Relaxed crystal structures

AgTa2F12 (P-1), relaxed in PBE:
{"group": "P-1", "cell": {"a": 5.623, "b": 5.715, "c": 9.641, "alpha": 76.98, "beta": 88.67, "gamma": 63.09}, "sites": [["Ag", "1a", 0, 0, 0], ["Ta", "2i", 0.2214, 0.5015, 0.7399], ["F", "2i", 0.1512, 0.2861, 0.269], ["F", "2i", 0.1779, 0.2561, 0.9182], ["F", "2i", 0.2058, 0.2694, 0.6366], ["F", "2i", 0.2338, 0.7241, 0.8747], ["F", "2i", 0.2779, 0.7232, 0.5842], ["F", "2i", 0.405, 0.7096, 0.1953]]}

AgAuF8 (P-1), relaxed in PBE:
{"group": "P-1", "cell": {"a": 5.071, "b": 5.877, "c": 6.108, "alpha": 62.6, "beta": 92.43, "gamma": 90.03}, "sites": [["Ag", "1a", 0, 0, 0], ["Au", "1e", 0.5, 0.5, 0], ["F", "2i", 0.278, 0.3404, 0.8427], ["F", "2i", 0.7211, 0.1896, 0.1569], ["F", "2i", 0.1882, 0.8525, 0.3087], ["F", "2i", 0.27, 0.3701, 0.2718]]}

Ag2HgF12 (R-3), relaxed in PBE:
{"group": "R-3", "cell": {"a": 5.601, "c": 28.337}, "sites": [["Hg", "3a", 0, 0, 0], ["Ag", "6c", 0, 0, 0.2499], ["F", "18f", 0.3718, 0.0565, 0.0428], ["F", "18f", 0.9561, 0.5985, 0.1211]]}

AgAuF9 (P1), relaxed in PBE:
{"group": "P1", "cell": {"a": 5.493, "b": 5.293, "c": 7.779, "alpha": 80.9, "beta": 106.52, "gamma": 119.74}, "sites": [["Ag", "1a", 0.966, 0.996, 0.986], ["Au", "1a", 0.7898, 0.3304, 0.3036], ["F", "1a", 0.4188, 0.0445, 0.1616], ["F", "1a", 1.0141, 0.3067, 0.1486], ["F", "1a", 0.7384, 0.6505, 0.1487], ["F", "1a", 0.1514, 0.6084, 0.4406], ["F", "1a", 0.592, 0.3696, 0.4527], ["F", "1a", 0.823, 0.0223, 0.4504], ["F", "1a", 0.561, 0.9296, 0.8533], ["F", "1a", 0.9725, 0.7385, 0.8465], ["F", "1a", 0.1723, 0.3191, 0.8461]]}

AgAuF9 (Cm), relaxed in PBE:
{"group": "Cm", "cell": {"a": 9.295, "b": 8.112, "c": 5.667, "beta": 107.29}, "sites": [["Ag", "2a", 0, 0, 0], ["Au", "2a", 0.9144, 0.5, 0.1799], ["F", "4b", -0.0243, 0.3328, -0.0121], ["F", "2a", 0.7081, 0.5, 0.9329], ["F", "2a", 0.1104, 0.5, 0.4073], ["F", "4b", 0.8513, 0.3319, 0.3637], ["F", "2a", 0.8038, 0, 0.0362], ["F", "2a", 0.0908, 0, 0.3479], ["F", "2a", 0.9184, 0, 0.6518]]}
